Relaxed surfaces of KTlBiF6 (P31c)

Miller indices refer to the conventional cell with roughly a = 6.4 Å, c = 15.6 Å. A slab's termination, or an adsorbate's site, needn't be the most stable one. Unless it was free, the lattice is the bulk crystal's, which may come from another functional.

A (0001) slab (4 Bi, 24 F, 4 K and 4 Tl atoms), relaxed in r2SCAN with the first 15 atoms held:
36
Lattice="6.4336 0 0 -3.2168 5.5717 0 0 0 29.207" pbc="T T F"
K 0 3.714 11.857
F 1.567 0.017 12.078
F 5.636 1.349 12.078
Bi 3.217 1.857 12.144
F 2.448 4.206 12.078
Bi 0 0 13.636
F 3.936 0.322 13.636
F 1.528 2.002 13.636
F 4.186 3.248 13.636
F -0.446 1.774 15.571
F 1.904 4.299 15.571
F -1.458 5.071 15.571
Tl 3.217 1.857 15.879
Tl 0 3.714 16.407
K 0 0 17.652
Tl 0 3.714 7.149
F 2.042 0.34 7.801
F 5.118 1.598 7.801
F 2.491 3.633 7.801
Tl 3.217 1.857 8.735
K 0 0 9.698
F 3.734 0.313 10.259
F 1.621 2.181 10.259
F 4.295 3.077 10.259
F 1.077 2.567 18.044
F -1.532 3.356 18.044
F 0.456 5.221 18.044
K 3.217 1.857 19.62
F 1.547 0.006 19.823
F 5.655 1.336 19.823
F 2.449 4.229 19.823
Bi 0 3.714 19.954
Bi 0 0 21.296
F 0.986 2.193 21.4
F -1.811 3.621 21.4
F 0.825 5.329 21.4

A (10-10) slab (8 Bi, 48 F, 8 K and 8 Tl atoms), relaxed in r2SCAN with the first 30 atoms held:
72
Lattice="6.4336 0 0 0 15.582 0 0 0 28.7275" pbc="T T F"
F 0.446 8.071 11.868
F 0.719 11.566 11.9
F 4.976 5.71 12.079
F 2.448 2.217 12.943
F 1.904 5.71 12.851
F 2.419 10.008 12.926
K 0 1.997 13.435
Tl 0 6.547 13.435
Bi 0 10.074 13.435
F 2.771 13.501 13.352
Tl 0 13.81 13.435
F 4.745 11.566 13.58
F 4.854 8.071 13.832
F 4.186 3.775 13.902
F 4.35 0.28 14.122
F 1.134 8.071 14.605
F 0.97 11.566 14.826
F 1.637 0.28 14.896
F 1.528 3.775 15.148
Bi 3.217 2.283 15.292
Tl 3.217 6.019 15.292
K 3.217 9.788 15.292
Tl 3.217 14.338 15.292
F 5.988 5.71 15.376
F 5.636 2.217 15.801
F 5.665 10.008 15.784
F 5.12 13.501 15.877
F 1.759 13.501 16.649
F 3.936 3.775 16.827
F 3.663 0.28 16.859
F 6.16 12.513 8.535
F 1.218 0.144 8.722
F 5.435 3.771 8.909
F 5.093 0.319 9.37
Tl 5.534 6.038 9.494
K 0.105 10.259 9.57
Tl 0.086 14.199 9.691
Bi 0.113 2.051 9.793
F 3.137 5.595 10.044
F 2.523 2.396 10.058
F 2.579 10.313 10.088
F 1.982 13.449 10.489
F 4.993 13.469 11.076
K 3.272 0.077 11.338
F 0.495 0.37 11.322
F 4.948 2.354 11.303
F 0.807 3.774 11.295
F 4.841 10.078 11.492
Bi 3.052 3.894 11.574
K 3.149 7.861 11.61
Bi 3.173 11.651 11.661
K 6.366 0.07 17.118
Bi 6.39 3.86 17.067
F 1.625 2.287 17.236
Bi 6.269 11.685 17.153
K 0.055 7.869 17.39
F 3.712 8.161 17.406
F 1.731 10.145 17.425
F 4.024 11.565 17.433
F 1.776 5.678 17.651
F 5.199 5.658 18.239
F 5.796 2.522 18.639
F 5.74 10.187 18.669
F 6.354 13.386 18.684
Bi 3.329 9.842 18.935
Tl 3.303 6.408 19.037
K 3.321 2.468 19.157
Tl 2.318 13.829 19.234
F 1.876 8.11 19.358
F 2.219 11.562 19.818
F 4.435 7.935 20.005
F 2.943 4.722 20.192

A (11-20) slab (16 Bi, 96 F, 16 K and 16 Tl atoms), relaxed in r2SCAN with the first 54 atoms held:
144
Lattice="11.1433 0 0 0 15.582 0 0 0 28.803" pbc="T T F"
F 1.774 5.71 12.24
F 9.37 13.501 12.24
K 0 0 12.686
K 3.714 1.997 12.686
Bi 7.429 2.283 12.686
Bi 0 3.775 12.686
Tl 7.429 6.019 12.686
Tl 3.714 6.547 12.686
K 0 7.791 12.686
K 7.429 9.788 12.686
Bi 3.714 10.074 12.686
Bi 0 11.566 12.686
Tl 3.714 13.81 12.686
Tl 7.429 14.338 12.686
F 5.862 0.28 13.132
F 5.281 8.071 13.132
F 5.894 3.775 13.405
F 5.249 11.566 13.405
F 8.819 3.775 13.656
F 2.324 11.566 13.656
F 8.599 0.28 13.819
F 2.544 8.071 13.819
F 2.002 3.775 14.214
F 9.142 11.566 14.214
F 2.254 0.28 14.323
F 0.017 2.217 14.253
F 8.889 8.071 14.323
F 11.127 10.008 14.253
F 10.643 5.71 14.445
F 0.501 13.501 14.445
F 4.299 5.71 14.589
F 6.845 13.501 14.589
F 4.206 2.217 15.134
F 6.92 2.217 15.105
F 4.223 10.008 15.105
F 6.937 10.008 15.134
F 7.345 5.71 15.457
F 3.798 13.501 15.457
K 5.572 0 15.903
K 9.286 1.997 15.903
Bi 1.857 2.283 15.903
Bi 5.572 3.775 15.903
Tl 1.857 6.019 15.903
Tl 9.286 6.547 15.903
K 5.572 7.791 15.903
K 1.857 9.788 15.903
Bi 9.286 10.074 15.903
Bi 5.572 11.566 15.903
Tl 9.286 13.81 15.903
Tl 1.857 14.338 15.903
F 0.29 0.28 16.349
F 10.853 8.071 16.349
F 0.322 3.775 16.622
F 10.821 11.566 16.622
F 1.873 3.713 7.937
F 9.27 11.504 7.937
F 2.459 0.445 8.002
F 8.685 8.236 8.002
F 10.174 5.222 8.356
F 0.97 13.013 8.356
F 7.003 2.533 8.637
F 4.14 10.324 8.637
F 4.28 2.335 8.654
F 6.863 10.126 8.654
F 7.117 5.755 8.99
F 4.027 13.546 8.99
K 9.514 2.749 9.19
K 1.63 10.54 9.19
Tl 1.427 5.913 9.268
Tl 9.716 13.704 9.268
K 5.656 0.148 9.398
Tl 9.082 6.654 9.432
K 5.488 7.939 9.398
Tl 2.061 14.445 9.432
Bi 2.159 2.286 9.464
Bi 8.984 10.077 9.464
Bi 5.681 3.863 9.622
Bi 5.462 11.654 9.622
F 0.388 0.311 9.777
F 10.755 8.102 9.777
F 0.466 3.845 10.313
F 10.677 11.636 10.313
F 3.261 0.301 10.642
F 3.377 3.783 10.564
F 7.882 8.092 10.642
F 7.767 11.574 10.564
F 5.624 2.238 11.034
F 7.511 3.881 10.979
F 5.519 10.029 11.034
F 3.632 11.672 10.979
F 7.768 0.301 11.129
F 3.375 8.092 11.129
F 5.113 5.777 11.198
F 6.03 13.568 11.198
F 9.783 5.786 11.322
F 1.36 13.577 11.322
F 9.716 2.302 11.784
F 1.428 10.093 11.784
F 1.332 2.191 11.972
F 9.812 9.982 11.972
F 3.275 3.836 16.826
F 7.868 11.627 16.826
F 3.023 0.263 17.025
F 8.121 8.054 17.025
F 7.827 0.215 17.445
F 7.613 3.771 17.4
F 3.316 8.006 17.445
F 3.53 11.562 17.4
F 5.575 2.265 17.55
F 5.568 10.056 17.55
F 5.159 5.702 17.742
F 5.985 13.493 17.742
F 9.769 5.769 17.867
F 1.374 13.56 17.867
F 9.957 2.131 18.272
F 1.534 2.299 18.305
F 1.187 9.922 18.272
F 9.61 10.09 18.305
F 1.595 5.773 18.639
F 9.548 13.564 18.639
Bi 7.523 2.187 19.022
Bi 11.125 3.754 19.023
Bi 3.62 9.978 19.022
Bi 0.018 11.545 19.023
Tl 3.612 6.548 19.109
Tl 7.532 14.339 19.109
K 0.074 0.073 19.16
K 11.07 7.864 19.16
Tl 7.295 5.855 19.253
Tl 3.848 13.646 19.253
K 3.839 2.534 19.522
K 7.304 10.325 19.522
F 6.019 0.36 19.57
F 5.124 8.151 19.57
F 8.974 3.809 19.923
F 2.169 11.6 19.923
F 8.691 0.332 20.114
F 6.216 3.49 20.07
F 2.453 8.123 20.114
F 4.927 11.281 20.07
F 3.76 4.951 20.396
F 7.383 12.742 20.396
F 0.417 2.48 20.627
F 10.726 10.271 20.627

A (2-1-12) slab (16 Bi, 96 F, 16 K and 16 Tl atoms), relaxed in r2SCAN with the first 52 atoms held:
144
Lattice="11.1433 0 0 0 16.858 0 0 0 27.4533" pbc="T T F"
K 1.857 7.819 11.636
K 3.714 16.248 11.636
F 5.071 3.379 11.706
Bi 9.286 8.084 11.745
F 0.501 11.808 11.706
Bi 7.429 16.513 11.745
F 9.87 3.324 11.839
F 6.845 11.753 11.839
F 8.116 5.799 12.028
F 8.599 14.228 12.028
Bi 0 1.034 12.315
Bi 5.572 9.463 12.315
F 3.318 5.607 12.493
F 2.254 14.036 12.493
F 1.774 2.993 12.641
F 3.798 11.422 12.641
F 5.894 0.76 12.98
F 10.821 9.189 12.98
F 8.819 0.664 13.211
Tl 7.429 3.108 13.171
F 5.555 7.425 13.168
F 7.896 9.093 13.211
Tl 9.286 11.537 13.171
F 0.017 15.854 13.168
Tl 3.714 3.596 13.372
Tl 1.857 12.025 13.372
F 2.002 0.451 13.727
F 3.57 8.88 13.727
K 0 4.746 13.847
K 5.572 13.175 13.847
F 1.365 7.089 13.982
F 9.795 7.1 13.956
F 4.206 15.518 13.982
F 6.92 15.529 13.956
F 5.281 4.834 14.366
F 0.29 13.263 14.366
K 7.429 6.592 14.609
K 9.286 15.021 14.609
F 10.643 2.152 14.679
Bi 3.714 6.856 14.718
F 6.072 10.581 14.679
Bi 1.857 15.285 14.718
F 4.299 2.096 14.813
F 1.273 10.525 14.813
F 2.544 4.572 15.002
F 3.027 13.001 15.002
Bi 0 8.235 15.288
Bi 5.572 16.664 15.288
F 8.889 4.38 15.467
F 7.826 12.809 15.467
F 7.345 1.765 15.614
F 9.37 10.194 15.614
F 0.047 0.327 7.784
F 1.826 2.664 7.889
F 1.289 9.594 7.916
K 5.776 15.799 7.936
F 4.226 1.065 8.029
F 6.88 1.465 7.95
F 9.793 9.848 7.986
K 0.026 7.05 8.071
F 5.169 8.115 8.183
K 7.517 8.903 8.448
K 9.31 1.764 8.7
F 10.448 4.512 8.732
Bi 1.865 0.807 8.799
F 4.487 4.129 8.887
Bi 3.451 9.265 8.851
F 6.012 12.932 8.879
F 2.485 7.409 9.043
F 2.587 12.053 8.951
Bi 5.483 2.253 9.44
Bi 11.125 10.628 9.442
F 3.534 14.749 9.425
F 8.871 6.915 9.52
F 7.41 4.076 9.647
F 9.478 12.626 9.575
F 7.725 15.115 9.553
Tl 2.057 4.273 9.926
F 0.492 1.971 10.062
F 11.055 8.6 10.129
F 5.666 0.011 10.241
F 4.906 10.808 10.151
Tl 4.096 12.845 10.152
F 3.255 1.841 10.329
Tl 9.253 4.864 10.426
Tl 7.579 13.165 10.401
F 2.105 9.997 10.462
K 5.535 5.939 10.611
F 9.215 10.181 10.717
F 4.238 8.407 10.811
F 7.612 1.62 10.864
F 6.912 8.469 10.89
F 9.741 16.812 10.918
K 11.097 14.416 10.956
F 1.301 16.632 10.958
F 5.477 13.994 11.344
F 10.803 6.183 11.38
F 5.333 7.904 15.833
F 0.276 16.343 15.888
Tl 1.906 1.916 16.214
F 0.099 6.217 16.228
Tl 3.872 10.594 16.152
F 5.557 14.634 16.226
F 3.221 16.328 16.158
F 2.269 8.082 16.294
Tl 9.298 2.366 16.358
Tl 7.442 10.822 16.397
F 9.14 7.562 16.571
F 7.668 15.989 16.649
F 6.827 5.722 16.869
F 4.011 6.041 16.946
F 9.793 14.157 16.937
F 1.381 14.276 16.864
K 5.472 3.421 17.022
K 11.14 11.914 17.036
F 5.829 12.026 17.302
F 10.826 3.716 17.352
F 5.406 0.731 17.492
Bi 9.345 5.604 17.601
F 0.103 9.124 17.654
F 7.1 9.149 17.688
Bi 7.469 14.101 17.685
F 9.754 0.839 17.763
F 8.127 3.29 17.966
F 8.62 11.619 18.047
Bi 5.683 6.979 18.144
K 3.677 14.081 18.064
F 3.17 2.721 18.236
K 1.925 4.981 18.246
Bi 0.019 15.426 18.173
F 4.203 8.996 18.366
F 2.069 10.918 18.396
Tl 2.072 8.84 18.487
F 2.044 16.093 18.88
F 10.75 6.438 18.952
F 7.881 6.761 19.037
F 5.996 14.967 18.979
Tl 7.48 0.674 19.107
F 8.762 15.2 19.107
F 5.243 5.218 19.175
F 0.306 13.652 19.207
Tl 9.115 9.06 19.269
Tl 3.868 0.856 19.519
F 2.374 7.177 19.608
